Relaxed structures: F-43m TiNiSn(110) on F-43m GaAs(110)

1 cell of TiNiSn(110) on 1 of GaAs(110), with [1-10] along [1-10]; the film is strained by −4.1% and −4.1% in the plane and +3.1% along its normal. The learned potential PET-MAD placed the film on the substrate, for up to three pairs of terminations. DFT then relaxed up to 6 Å on each side of the interface, with the rest of the substrate held and the rest of the film rigid, and the same atoms of each slab alone.

The interface (12 As, 12 Ga, 11 Ni, 11 Sn and 11 Ti atoms), relaxed in r2SCAN+rVV10:
57
Lattice="3.9949 0 0 0 5.6497 0 0 0 60.48" pbc="T T F"
As 3.987 1.229 7.25
Ga 1.99 2.421 7.919
Ga 3.994 0.015 9.403
As 1.995 4.246 9.503
As 3.994 1.387 11.469
Ga 1.997 2.811 11.501
Ga 0 0 13.482
As 1.998 4.237 13.482
As 0 1.412 15.48
Ga 1.998 2.825 15.48
Ga 0 0 17.477
As 1.998 4.237 17.477
As 0 1.412 19.475
Ga 1.998 2.825 19.475
Ga 0 0 21.472
As 1.998 4.237 21.472
As 0 1.412 23.47
Ga 1.998 2.825 23.47
Ga 0.002 5.632 25.441
As 2 4.227 25.487
As 0.004 1.444 27.397
Ga 2.001 2.851 27.531
Ga 0.005 0.08 29.348
As 2.003 4.163 29.594
Sn 0.007 1.553 31.568
Ni 2.004 3.053 31.632
Ti 0.007 4.397 31.598
Ni 0.008 0.173 33.713
Ti 2.005 1.572 33.709
Sn 2.005 4.366 33.76
Sn 0.008 1.518 35.866
Ni 2.005 2.994 35.88
Ti 0.008 4.381 35.884
Ni 0.009 0.17 38.018
Ti 2.005 1.563 38.018
Sn 2.006 4.351 38.018
Sn 0.009 1.526 40.166
Ni 2.007 2.995 40.166
Ti 0.008 4.388 40.166
Ni 0.009 0.17 42.314
Ti 2.005 1.563 42.314
Sn 2.006 4.351 42.314
Sn 0.009 1.526 44.463
Ni 2.007 2.995 44.462
Ti 0.008 4.388 44.462
Ni 0.009 0.17 46.611
Ti 2.005 1.563 46.611
Sn 2.006 4.351 46.611
Ni 2.007 2.992 48.736
Ti 0.009 4.389 48.736
Sn 0.008 1.524 48.762
Ni 0.01 0.164 50.901
Ti 2.007 1.55 50.934
Sn 2.006 4.35 50.858
Ni 2.006 2.902 52.923
Ti 0.007 4.285 52.918
Sn 0.007 1.396 53.27

The strained slab of F-43m TiNiSn(110) alone (11 Ni, 11 Sn and 11 Ti atoms), relaxed in r2SCAN+rVV10:
33
Lattice="3.9949 0 0 0 5.6497 0 0 0 35.84" pbc="T T F"
Sn 0.012 1.348 6.897
Ni 2.009 2.919 7.329
Ti 0.012 4.26 7.333
Ni 0.011 0.172 9.301
Ti 2.009 1.592 9.28
Sn 2.009 4.385 9.389
Sn 0.011 1.524 11.46
Ni 2.009 3.003 11.495
Ti 0.011 4.387 11.492
Ni 0.012 0.182 13.623
Ti 2.008 1.576 13.623
Sn 2.009 4.363 13.623
Sn 0.011 1.538 15.772
Ni 2.01 3.007 15.772
Ti 0.011 4.401 15.771
Ni 0.012 0.182 17.92
Ti 2.008 1.576 17.919
Sn 2.009 4.363 17.92
Sn 0.011 1.538 20.068
Ni 2.01 3.007 20.068
Ti 0.011 4.401 20.068
Ni 0.012 0.182 22.216
Ti 2.008 1.576 22.216
Sn 2.009 4.363 22.216
Ni 2.01 3.004 24.342
Ti 0.012 4.401 24.341
Sn 0.011 1.537 24.367
Ni 0.012 0.177 26.507
Ti 2.01 1.563 26.54
Sn 2.008 4.362 26.463
Ni 2.009 2.915 28.528
Ti 0.01 4.298 28.524
Sn 0.01 1.409 28.875
